Relaxed structures: Fm-3m Na2O(111) on R-3m Ba2NF(0001)

2 cells of Na2O(111) on 2 of Ba2NF(0001), with [10-1] along [11-20]; the film is strained by +3.0% and +3.0% in the plane and −1.9% along its normal. The learned potential PET-MAD placed the film on the substrate, for up to three pairs of terminations. DFT then relaxed up to 6 Å on each side of the interface, with the rest of the substrate held and the rest of the film rigid, and the same atoms of each slab alone.

The interface (16 Ba, 8 F, 8 N, 24 Na and 12 O atoms), relaxed in r2SCAN+rVV10:
68
Lattice="-1.9884 3.444 0 -5.9652 -3.444 0 0 0 57.6" pbc="T T F"
F -2.008 -1.155 7.011
Ba -2.05 1.11 8.273
Ba -5.927 1.164 8.366
N -3.991 -0.003 9.757
N -0.01 0.006 9.989
Ba -1.96 -1.127 11.331
Ba -5.99 -1.158 11.372
F -3.977 -2.296 13.233
F -1.988 1.148 13.233
Ba -3.977 0 15.016
Ba 0 0 15.016
N -5.965 -1.148 16.518
N -1.988 -1.148 16.518
Ba -3.977 -2.296 18.02
Ba -1.988 1.148 18.02
F -3.977 0 19.803
F 0 0 19.803
Ba -5.965 -1.148 21.585
Ba -1.988 -1.148 21.585
N -3.977 -2.296 23.087
N -1.988 1.148 23.087
Ba -3.977 0 24.59
Ba 0 0 24.59
F -5.965 -1.148 26.372
F -1.988 -1.148 26.372
Ba -4.007 -2.314 28.143
Ba -2.014 1.133 28.186
N -3.958 0.011 29.482
N -0.023 -0.014 29.848
Ba -4.012 2.275 31.14
Ba -5.994 -1.165 31.208
F -2.041 1.117 32.494
Na -2.139 3.355 33.622
Na -3.819 0.09 33.82
O -5.871 -1.095 34.241
O -4.008 2.277 34.487
Na -5.972 1.143 35.089
Na -1.929 1.181 35.109
Na -5.923 -1.125 36.688
Na -3.963 2.302 36.743
O -5.957 1.151 37.462
O -1.944 1.172 37.463
Na -7.924 0.016 38.227
Na -3.956 0.011 38.223
Na -5.939 1.161 39.806
Na -1.962 1.161 39.806
O -7.929 0.014 40.569
O -3.952 0.014 40.569
Na -5.94 -1.135 41.331
Na -3.952 2.309 41.331
Na -7.928 0.013 42.899
Na -3.951 0.013 42.899
O -5.941 -1.134 43.662
O -3.952 2.31 43.662
Na -5.94 1.161 44.424
Na -1.963 1.161 44.424
Na -5.939 -1.135 45.992
Na -3.951 2.309 45.992
O -5.943 1.156 46.754
O -1.966 1.156 46.754
Na -7.925 0.016 47.505
Na -3.948 0.016 47.505
Na -3.956 -2.283 49.077
Na -1.967 1.161 49.077
O -5.943 -3.428 49.854
O -3.955 0.016 49.854
Na -5.939 -1.133 50.632
Na -1.962 -1.133 50.632

The slab of R-3m Ba2NF(0001) alone (16 Ba, 8 F and 8 N atoms), relaxed in r2SCAN+rVV10:
32
Lattice="-1.9884 3.444 0 -5.9652 -3.444 0 0 0 40.32" pbc="T T F"
F -2.008 -1.155 7.368
Ba -2.05 1.11 8.63
Ba -5.927 1.164 8.723
N -3.991 -0.003 10.114
N -0.01 0.006 10.346
Ba -5.99 -1.158 11.729
Ba -1.96 -1.127 11.688
F -3.977 -2.296 13.59
F -1.988 1.148 13.59
Ba -3.977 0 15.373
Ba 0 0 15.373
N -5.965 -1.148 16.875
N -1.988 -1.148 16.875
Ba -3.977 -2.296 18.377
Ba -1.988 1.148 18.377
F -3.977 0 20.16
F 0 0 20.16
Ba -5.965 -1.148 21.942
Ba -1.988 -1.148 21.942
N -3.977 -2.296 23.444
N -1.988 1.148 23.444
Ba -3.977 0 24.947
Ba 0 0 24.947
F -5.965 -1.148 26.729
F -1.988 -1.148 26.729
Ba -2.021 1.127 28.543
Ba -5.95 1.154 28.509
N -3.969 0.005 29.9
N 0 0 30.14
Ba -6.005 -1.174 31.507
Ba -3.93 2.321 31.602
F -1.971 1.157 32.85

The strained slab of Fm-3m Na2O(111) alone (24 Na and 12 O atoms), relaxed in r2SCAN+rVV10:
36
Lattice="-1.9884 3.444 0 -5.9652 -3.444 0 0 0 30.24" pbc="T T F"
Na -7.931 0.008 6.593
Na -3.955 0.008 6.593
O -5.943 -1.14 7.369
O -3.955 2.304 7.369
Na -5.943 1.156 8.134
Na -1.967 1.156 8.134
Na -5.944 -1.141 9.71
Na -3.955 2.303 9.71
O -5.944 1.155 10.475
O -1.967 1.155 10.475
Na -7.932 0.007 11.235
Na -3.956 0.007 11.235
Na -5.944 1.154 12.81
Na -1.967 1.155 12.81
O -7.934 0.007 13.573
O -3.957 0.007 13.573
Na -5.945 -1.141 14.335
Na -3.956 2.303 14.335
Na -7.932 0.007 15.903
Na -3.955 0.006 15.903
O -5.945 -1.141 16.666
O -3.957 2.303 16.666
Na -5.945 1.155 17.428
Na -1.968 1.155 17.428
Na -5.944 -1.141 18.996
Na -3.956 2.302 18.996
O -5.947 1.15 19.758
O -1.971 1.15 19.758
Na -7.929 0.01 20.509
Na -3.953 0.01 20.509
Na -5.949 1.154 22.081
Na -1.972 1.154 22.081
O -5.948 -3.434 22.858
O -3.959 0.01 22.858
Na -5.944 -1.139 23.636
Na -3.955 2.305 23.636
